Relaxed surfaces of TaWB (Cmcm)

Miller indices refer to the conventional cell with roughly a = 3.3 Å, b = 15.0 Å, c = 3.2 Å. A slab's termination, or an adsorbate's site, needn't be the most stable one. Unless it was free, the lattice is the bulk crystal's, which may come from another functional.

A (010) slab (2 B, 2 Ta and 2 W atoms), relaxed in RPBE:
6
Lattice="3.1964 0 0 0 3.2835 0 0 0 21.3618" pbc="T T F"
B 0.799 0 7.703
Ta 2.397 1.642 8.128
W 0.799 0 9.991
W 2.397 1.642 11.37
Ta 0.799 0 13.234
B 2.397 1.642 13.659

A (010) slab with CO added as an adsorbate (8 B, 1 C, 1 O, 8 Ta and 8 W atoms), relaxed in RPBE with the first 12 atoms held:
26
Lattice="0 6.567 0 -6.3929 -3.2835 0 0 0 21.3618" pbc="T T F"
B -5.594 0 6.453
B -2.397 0 6.453
B -5.594 3.283 6.453
B -2.397 3.283 6.453
Ta -3.996 -1.642 6.878
Ta -3.996 1.642 6.878
Ta -0.799 1.642 6.878
Ta -0.799 4.925 6.878
W -5.594 0 8.741
W -2.397 0 8.741
W -5.594 3.283 8.741
W -2.397 3.283 8.741
W -3.998 -1.643 10.115
W -3.998 1.644 10.115
W -0.796 1.64 10.115
W -0.796 4.927 10.115
Ta -5.594 0 11.956
Ta -2.396 0 11.964
Ta -2.399 3.283 11.964
Ta -5.594 3.283 12.118
B -3.983 -1.627 12.393
B -3.982 1.626 12.393
B -0.813 1.656 12.393
B -0.813 4.91 12.393
C -5.593 3.285 14.269
O -5.594 3.282 15.422

A (010) slab with CO added as an adsorbate (8 B, 1 C, 1 O, 8 Ta and 8 W atoms), relaxed in RPBE with the first 12 atoms held:
26
Lattice="0 6.567 0 -6.3929 -3.2835 0 0 0 21.3618" pbc="T T F"
B -5.594 0 6.453
B -2.397 0 6.453
B -5.594 3.283 6.453
B -2.397 3.283 6.453
Ta -3.996 -1.642 6.878
Ta -3.996 1.642 6.878
Ta -0.799 1.642 6.878
Ta -0.799 4.925 6.878
W -5.594 0 8.741
W -2.397 0 8.741
W -5.594 3.283 8.741
W -2.397 3.283 8.741
W -3.996 1.642 10.107
W -0.809 1.642 10.109
W -0.789 4.925 10.109
W -3.996 -1.642 10.218
Ta -5.624 0.034 11.959
Ta -2.367 0.034 11.959
Ta -5.624 3.249 11.959
Ta -2.367 3.249 11.959
B -3.995 1.641 12.369
B -0.807 1.642 12.392
B -0.792 4.925 12.392
B -3.995 -1.64 12.555
C -3.997 -1.671 14.009
O -3.998 -1.692 15.181
